Relaxed structures: C2/c Bi2Ti4O11(100) on Fm-3m NaH(100)

2 cells of Bi2Ti4O11(100) on 10 of NaH(100), with [010] along [01-3]; the film is strained by +0.7% and −1.0% in the plane and +0.4% along its normal. The learned potential PET-MAD placed the film on the substrate, for up to three pairs of terminations. DFT then relaxed up to 6 Å on each side of the interface, with the rest of the substrate held and the rest of the film rigid, and the same atoms of each slab alone.

The interface (24 Bi, 80 H, 80 Na, 132 O and 48 Ti atoms), relaxed in r2SCAN+rVV10:
364
Lattice="3.3651 6.7302 0 -13.4605 6.7302 0 0 0 56" pbc="T T F"
H -0.002 0.004 6.844
H -6.732 3.369 6.844
H -3.367 3.369 6.844
H -0.002 3.369 6.844
H -10.097 6.734 6.844
H -6.732 6.734 6.844
H -3.367 6.734 6.844
H -0.002 6.734 6.844
H -10.097 10.099 6.844
H -6.732 10.099 6.844
Na -1.68 1.683 6.865
Na -8.41 5.048 6.865
Na -5.045 5.048 6.865
Na -1.68 5.048 6.865
Na 1.685 5.048 6.865
Na -11.775 8.413 6.865
Na -8.41 8.413 6.865
Na -5.045 8.413 6.865
Na -1.68 8.413 6.865
Na -8.41 11.778 6.865
H -1.68 1.69 9.24
Na -6.72 3.372 9.234
Na -3.355 3.372 9.234
Na 0.01 3.372 9.234
H -8.41 5.055 9.24
H -5.045 5.055 9.24
H -1.68 5.055 9.24
H 1.685 5.055 9.24
Na -13.45 6.737 9.234
Na -10.085 6.737 9.234
Na -6.72 6.737 9.234
Na -3.355 6.737 9.234
Na 0.01 6.737 9.234
H -11.775 8.42 9.24
H -8.41 8.42 9.24
H -5.045 8.42 9.24
H -1.68 8.42 9.24
Na -10.085 10.102 9.234
Na -6.72 10.102 9.234
H -8.41 11.785 9.24
H 0 0 11.608
Na -1.683 1.683 11.608
H -6.73 3.365 11.608
H -3.365 3.365 11.608
H 0 3.365 11.608
Na -8.413 5.048 11.608
Na -5.048 5.048 11.608
Na -1.683 5.048 11.608
Na 1.683 5.048 11.608
H -10.095 6.73 11.608
H -6.73 6.73 11.608
H -3.365 6.73 11.608
H 0 6.73 11.608
Na -11.778 8.413 11.608
Na -8.413 8.413 11.608
Na -5.048 8.413 11.608
Na -1.683 8.413 11.608
H -10.095 10.095 11.608
H -6.73 10.095 11.608
Na -8.413 11.778 11.608
Na 0 0 13.988
H -1.683 1.683 13.988
Na -6.73 3.365 13.988
Na -3.365 3.365 13.988
Na 0 3.365 13.988
H -8.413 5.048 13.988
H -5.048 5.048 13.988
H -1.683 5.048 13.988
H 1.683 5.048 13.988
Na -10.095 6.73 13.988
Na -6.73 6.73 13.988
Na -3.365 6.73 13.988
Na 0 6.73 13.988
H -11.778 8.413 13.988
H -8.413 8.413 13.988
H -5.048 8.413 13.988
H -1.683 8.413 13.988
Na -10.095 10.095 13.988
Na -6.73 10.095 13.988
H -8.413 11.778 13.988
H 0 0 16.367
Na -1.683 1.683 16.367
H -6.73 3.365 16.367
H -3.365 3.365 16.367
H 0 3.365 16.367
Na -8.413 5.048 16.367
Na -5.048 5.048 16.367
Na -1.683 5.048 16.367
Na 1.683 5.048 16.367
H -10.095 6.73 16.367
H -6.73 6.73 16.367
H -3.365 6.73 16.367
H 0 6.73 16.367
Na -11.778 8.413 16.367
Na -8.413 8.413 16.367
Na -5.048 8.413 16.367
Na -1.683 8.413 16.367
H -10.095 10.095 16.367
H -6.73 10.095 16.367
Na -8.413 11.778 16.367
Na 0 0 18.747
H -1.683 1.683 18.747
Na -6.73 3.365 18.747
Na -3.365 3.365 18.747
Na 0 3.365 18.747
H -8.413 5.048 18.747
H -5.048 5.048 18.747
H -1.683 5.048 18.747
H 1.683 5.048 18.747
Na -10.095 6.73 18.747
Na -6.73 6.73 18.747
Na -3.365 6.73 18.747
Na 0 6.73 18.747
H -11.778 8.413 18.747
H -8.413 8.413 18.747
H -5.048 8.413 18.747
H -1.683 8.413 18.747
Na -10.095 10.095 18.747
Na -6.73 10.095 18.747
H -8.413 11.778 18.747
Na -5.049 5.033 21.037
H 0.019 6.638 21.046
H -3.433 6.683 21.117
Na -1.547 8.271 21.06
Na -5.056 8.432 21.055
Na -8.441 8.526 21.123
H -3.344 10.061 21.075
Na -1.715 1.627 21.234
H 0.011 3.313 21.152
H -3.423 3.364 21.157
Na -1.623 4.936 21.156
Na -8.412 5.056 21.179
Na 1.669 5.06 21.181
H -10.054 6.763 21.185
H -6.709 6.784 21.155
Na -11.797 8.425 21.154
H -10.095 10.132 21.15
H -6.682 10.109 21.171
Na -8.393 11.803 21.186
H -10.067 13.443 21.164
Na -2.983 9.79 23.202
H -1.657 8.057 23.271
Na -3.152 6.41 23.356
Na -6.987 7.08 23.424
H -1.665 4.806 23.546
H -8.146 5.098 23.516
H -8.476 8.611 23.515
H -1.624 1.527 23.561
Na 0.03 3.295 23.597
H 1.702 5.001 23.631
H -5.307 5.102 23.563
Na 3.357 6.724 23.591
Na -10.139 6.888 23.587
H -11.772 8.442 23.572
H -4.988 8.37 23.642
Na -10.109 10.166 23.567
H -8.381 11.906 23.6
Na -0.015 6.558 24.033
Na -6.732 10.486 24.038
Na -3.132 3.045 24.117
O -5.26 3.004 25.429
Bi -5.881 5.113 25.533
O -3.938 6.239 25.48
Bi -4.585 8.529 25.759
O -6.507 7.586 26.072
O -5.493 10.803 26.123
O -0.534 6.527 26.428
O -2.37 2.997 26.486
Bi -2.721 5.775 27.19
Bi -4.426 2.463 27.292
O -4.767 4.633 27.549
O -3.218 7.808 27.558
O 0.104 4.045 27.731
Ti -1.181 2.598 27.818
Ti 0.516 5.983 27.792
O 1.831 7.401 27.767
O -7.385 5.726 27.888
Ti -6.876 7.554 27.941
Ti -5.267 10.968 27.862
O -5.702 9.076 28.05
O 0.536 1.74 28.649
O 2.224 5.091 28.634
O -3.603 10.151 28.698
O -8.23 8.22 28.936
O -5.428 6.836 28.975
O -6.558 11.609 28.983
O -2.227 3.105 29.181
Ti 1.476 3.367 29.168
Ti -5.981 4.998 29.217
O -0.555 6.47 29.154
Ti 3.166 6.722 29.181
Ti -4.267 8.408 29.246
O -10.481 9.374 29.941
O -8.806 12.751 29.976
O -4.604 4.142 30.124
O -2.912 7.501 30.144
Ti -8.948 8.579 30.574
Ti -7.261 11.944 30.607
O 0.646 3.785 30.669
O -6.904 5.343 30.749
O 2.315 7.146 30.671
Ti -3.056 3.514 30.803
Ti -1.362 6.873 30.784
O -5.079 8.914 30.791
O -9.563 6.806 31.031
O -7.887 10.145 31.021
O -1.999 5.083 31.128
O -0.316 8.451 31.126
O -7.404 7.823 31.874
O -5.81 11.232 31.949
O -1.538 2.75 32
O 0.146 6.114 31.999
Ti -0.454 4.292 32.093
Ti -8.007 6.027 32.095
Ti 1.229 7.657 32.093
Ti -6.325 9.393 32.095
Bi -12.2 7.843 32.549
Bi -10.517 11.209 32.549
Bi -6.097 3.225 32.553
O -4.037 4.067 32.633
Bi -4.415 6.59 32.553
O -2.354 7.432 32.633
O -9.956 9.059 32.63
O -8.274 12.424 32.63
O 0.969 3.684 33.321
O -6.641 5.291 33.32
O 2.652 7.05 33.321
O -4.959 8.657 33.32
O -1.29 4.704 33.894
O -8.825 6.465 33.895
O 0.393 8.069 33.894
O -7.142 9.83 33.895
O -3.823 6.067 34.575
O -11.428 7.692 34.572
O -2.141 9.432 34.575
O -9.745 11.057 34.572
Bi -3.271 3.922 34.662
Bi -1.588 7.288 34.662
Bi -9.369 8.539 34.654
Bi -7.687 11.904 34.654
Ti 0.129 4.1 35.122
Ti -7.462 5.726 35.121
Ti 1.812 7.465 35.122
Ti -5.779 9.091 35.121
O -0.444 2.256 35.238
O 1.238 5.621 35.238
O -6.345 7.281 35.238
O -4.663 10.646 35.238
O -5.885 4.96 36.107
O -4.202 8.325 36.107
O -11.771 10.02 36.109
O -10.088 13.385 36.109
O -1.032 4.622 36.484
O -8.596 6.304 36.484
Ti -4.852 6.562 36.489
O 0.651 7.987 36.484
Ti -12.421 8.245 36.484
O -6.914 9.67 36.484
Ti -3.169 9.927 36.489
Ti -10.739 11.61 36.484
O -3.387 5.711 37.262
O -10.885 7.529 37.257
O -1.704 9.076 37.262
O -9.202 10.895 37.257
Ti -9.423 6.701 38.047
Ti -7.74 10.066 38.047
O 0.226 1.906 38.055
Ti -1.852 5.02 38.052
O 1.909 5.271 38.055
O -5.669 6.953 38.054
Ti -0.169 8.385 38.052
O -3.987 10.318 38.054
O -2.497 3.238 38.425
O -0.815 6.603 38.425
O -8.382 8.297 38.424
O -6.699 11.663 38.424
O -0.362 4.273 39.3
O -7.922 5.978 39.302
O 1.321 7.638 39.3
O -6.24 9.343 39.302
Ti -0.941 2.432 39.414
Ti 0.742 5.797 39.414
Ti -6.811 7.533 39.416
Ti -5.129 10.898 39.416
Bi -4.901 4.73 39.874
Bi -3.219 8.095 39.874
Bi -11.004 9.349 39.87
Bi -9.321 12.714 39.87
O -2.841 5.572 39.954
O -10.443 7.199 39.951
O -1.158 8.938 39.954
O -8.76 10.564 39.951
O 0.483 1.825 40.642
O 2.165 5.19 40.642
O -5.445 6.797 40.641
O -3.763 10.162 40.641
O -1.776 2.844 41.215
O -0.094 6.209 41.215
O -7.629 7.971 41.216
O -5.946 11.336 41.216
O -4.31 4.207 41.896
O -2.627 7.572 41.896
O -10.232 9.197 41.893
O -8.549 12.562 41.893
Bi -3.757 2.062 41.983
Bi -2.075 5.428 41.983
Bi -9.856 6.679 41.975
Bi -8.173 10.044 41.975
Ti -0.358 2.24 42.443
Ti 1.325 5.605 42.443
Ti -6.266 7.231 42.442
Ti -4.584 10.596 42.442
O 0.752 3.761 42.559
O -6.832 5.421 42.559
O 2.434 7.127 42.559
O -5.149 8.786 42.559
O -12.257 8.151 43.386
O -10.574 11.516 43.386
O -4.769 6.502 43.57
O -3.086 9.867 43.57
O -7.488 7.869 43.726
Ti -11.239 9.736 43.74
O -5.806 11.235 43.726
Ti -9.557 13.101 43.74
O -1.472 2.744 43.851
O 0.211 6.109 43.851
Ti -5.371 4.702 44.022
Ti -3.688 8.067 44.022
O -3.817 3.886 44.596
O -2.135 7.251 44.596
O -9.769 9.083 44.565
O -8.087 12.449 44.565
Ti -2.314 3.168 45.349
O 1.302 3.461 45.273
Ti -0.631 6.534 45.349
O 2.985 6.826 45.273
Ti -8.287 8.255 45.286
Ti -6.605 11.621 45.286
O -6.051 5.047 45.637
O -8.934 6.484 45.633
O -4.368 8.412 45.637
O -7.252 9.849 45.633
O -1.373 4.796 45.88
O 0.31 8.161 45.88
O -6.824 7.535 46.452
O -5.141 10.9 46.452
Ti -7.463 5.74 46.626
Ti -5.781 9.105 46.626
Ti 0.356 3.914 46.698
Ti 2.039 7.279 46.698
O -0.933 2.473 46.785
O 0.749 5.838 46.785
O -9.241 8.704 47.193
O -7.558 12.069 47.193
Bi -11.522 7.526 47.36
Bi -9.84 10.891 47.36
O 1.579 3.368 47.947
O 3.262 6.733 47.947
O -7.878 5.993 48.383
O -6.195 9.358 48.383
Bi -8.485 8.035 49.061
Bi -6.803 11.401 49.061
O -10.498 7.208 49.174
O -8.816 10.573 49.174

The strained slab of C2/c Bi2Ti4O11(100) alone (24 Bi, 132 O and 48 Ti atoms), relaxed in r2SCAN+rVV10:
204
Lattice="3.3651 6.7302 0 -13.4605 6.7302 0 0 0 38.4" pbc="T T F"
O -3.871 5.898 7.314
O -5.453 2.811 7.395
Bi -4.315 8.393 7.378
Bi -5.859 4.987 7.575
O -6.246 7.541 8.097
O -4.881 10.402 8.084
O -2.402 3.059 8.534
O -0.676 6.572 8.529
Bi -4.416 2.245 9.132
Bi -2.788 5.67 9.1
O -3.408 7.835 9.221
O -4.889 4.514 9.406
O 0.126 4.024 9.672
O -7.294 5.634 9.729
O 1.836 7.378 9.698
Ti -1.155 2.573 9.777
Ti 0.535 5.939 9.761
Ti -6.781 7.513 9.847
Ti -5.121 10.828 9.833
O -5.812 9.1 10.212
O 0.57 1.706 10.59
O 2.252 5.062 10.58
O -9.81 4.914 10.845
O -8.247 8.076 10.831
O -3.612 10.098 10.783
O -5.351 6.758 10.877
Ti 1.512 3.332 11.111
Ti 3.195 6.693 11.114
O -2.12 3.044 11.202
Ti -5.938 4.954 11.171
O -0.38 6.382 11.215
Ti -4.284 8.343 11.208
O -2.77 7.483 11.859
O -10.441 9.345 11.864
O -8.761 12.69 11.86
O -4.512 4.161 11.992
Ti -8.898 8.515 12.445
Ti -7.199 11.902 12.451
O 0.673 3.748 12.613
O 2.366 7.119 12.618
O -6.845 5.349 12.687
Ti -1.324 6.848 12.729
Ti -3.009 3.485 12.754
O -4.987 8.724 12.807
O -7.798 10.084 12.869
O -9.533 6.753 12.966
O -1.985 5.073 13.091
O -0.306 8.435 13.088
O -7.391 7.791 13.809
O -5.743 11.162 13.834
O -1.518 2.725 13.956
Ti -0.435 4.26 14.029
Ti -7.989 5.995 14.031
O 0.178 6.084 13.957
Ti 1.247 7.625 14.029
Ti -6.306 9.36 14.031
Bi -6.079 3.193 14.489
Bi -4.396 6.558 14.489
Bi -12.181 7.811 14.486
Bi -10.499 11.176 14.486
O -4.018 4.035 14.569
O -2.336 7.4 14.569
O -9.938 9.027 14.567
O -8.255 12.392 14.567
O 0.988 3.652 15.257
O -6.622 5.259 15.256
O 2.671 7.017 15.257
O -4.94 8.624 15.256
O -1.271 4.671 15.831
O -8.806 6.433 15.831
O 0.411 8.037 15.831
O -7.123 9.798 15.831
O -3.805 6.035 16.511
O -11.409 7.66 16.509
O -2.122 9.4 16.511
O -9.727 11.025 16.509
Bi -3.252 3.89 16.598
Bi -1.569 7.255 16.598
Bi -9.351 8.507 16.59
Bi -7.668 11.872 16.59
Ti 0.148 4.068 17.058
Ti -7.443 5.694 17.057
Ti 1.83 7.433 17.058
Ti -5.761 9.059 17.057
O -0.426 2.224 17.175
O 1.257 5.589 17.175
O -6.327 7.249 17.174
O -4.644 10.614 17.174
O -5.866 4.928 18.043
O -4.184 8.293 18.043
O -11.752 9.988 18.045
O -10.069 13.353 18.045
O -1.013 4.589 18.421
O -8.577 6.272 18.42
Ti -4.833 6.53 18.425
O 0.669 7.955 18.421
Ti -12.403 8.213 18.42
O -6.895 9.637 18.42
Ti -3.15 9.895 18.425
Ti -10.72 11.578 18.42
O -3.368 5.679 19.198
O -10.866 7.497 19.193
O -1.686 9.044 19.198
O -9.183 10.863 19.193
O 0.245 1.873 19.991
Ti -1.833 4.988 19.989
O 1.927 5.239 19.991
Ti -9.404 6.669 19.983
O -5.651 6.92 19.991
Ti -0.151 8.353 19.989
Ti -7.721 10.034 19.983
O -3.968 10.286 19.991
O -2.479 3.206 20.361
O -0.796 6.571 20.361
O -8.363 8.265 20.36
O -6.68 11.63 20.36
O -0.343 4.241 21.236
O -7.904 5.946 21.238
O 1.339 7.606 21.236
O -6.221 9.311 21.238
Ti -0.922 2.4 21.35
Ti 0.761 5.765 21.35
Ti -6.793 7.5 21.352
Ti -5.11 10.866 21.352
Bi -4.883 4.698 21.81
Bi -3.2 8.063 21.81
Bi -10.985 9.316 21.807
Bi -9.303 12.681 21.807
O -2.822 5.54 21.89
O -10.424 7.167 21.888
O -1.14 8.905 21.89
O -8.742 10.532 21.888
O 0.501 1.792 22.578
O 2.184 5.158 22.578
O -5.427 6.765 22.577
O -3.744 10.13 22.577
O -1.758 2.812 23.151
O -0.075 6.177 23.151
O -7.61 7.938 23.152
O -5.928 11.303 23.152
O -4.291 4.175 23.832
O -2.609 7.54 23.832
O -10.213 9.165 23.83
O -8.531 12.53 23.83
Bi -3.738 2.03 23.919
Bi -2.056 5.395 23.919
Bi -9.837 6.647 23.911
Bi -8.155 10.012 23.911
Ti -0.339 2.208 24.379
Ti 1.344 5.573 24.379
Ti -6.247 7.199 24.378
Ti -4.565 10.564 24.378
O 0.77 3.729 24.496
O -6.813 5.389 24.495
O 2.453 7.094 24.496
O -5.131 8.754 24.495
O -12.238 8.119 25.322
O -10.556 11.484 25.322
O -4.75 6.47 25.506
O -3.067 9.835 25.506
O -7.47 7.837 25.662
Ti -11.221 9.704 25.676
O -5.787 11.202 25.662
Ti -9.538 13.069 25.676
O -1.453 2.711 25.787
O 0.229 6.077 25.787
Ti -5.352 4.67 25.959
Ti -3.669 8.035 25.959
O -3.798 3.853 26.532
O -2.116 7.219 26.532
O -9.751 9.051 26.501
O -8.068 12.416 26.501
O 1.321 3.429 27.21
O 3.004 6.794 27.21
Ti -8.268 8.223 27.223
Ti -6.586 11.588 27.223
Ti -2.295 3.136 27.286
Ti -0.612 6.501 27.286
O -6.032 5.015 27.573
O -8.915 6.452 27.57
O -4.349 8.38 27.573
O -7.233 9.817 27.57
O -1.354 4.764 27.817
O 0.329 8.129 27.817
O -6.805 7.502 28.389
O -5.122 10.867 28.389
Ti 0.375 3.882 28.634
Ti -7.444 5.708 28.563
Ti 2.058 7.247 28.634
Ti -5.762 9.073 28.563
O -0.915 2.441 28.722
O 0.768 5.806 28.722
O -9.222 8.672 29.129
O -7.54 12.037 29.129
Bi -11.504 7.494 29.297
Bi -9.821 10.859 29.297
O 1.598 3.335 29.883
O 3.281 6.701 29.883
O -7.859 5.961 30.32
O -6.176 9.326 30.32
Bi -8.466 8.003 30.997
Bi -6.784 11.368 30.997
O -10.479 7.176 31.11
O -8.797 10.541 31.11
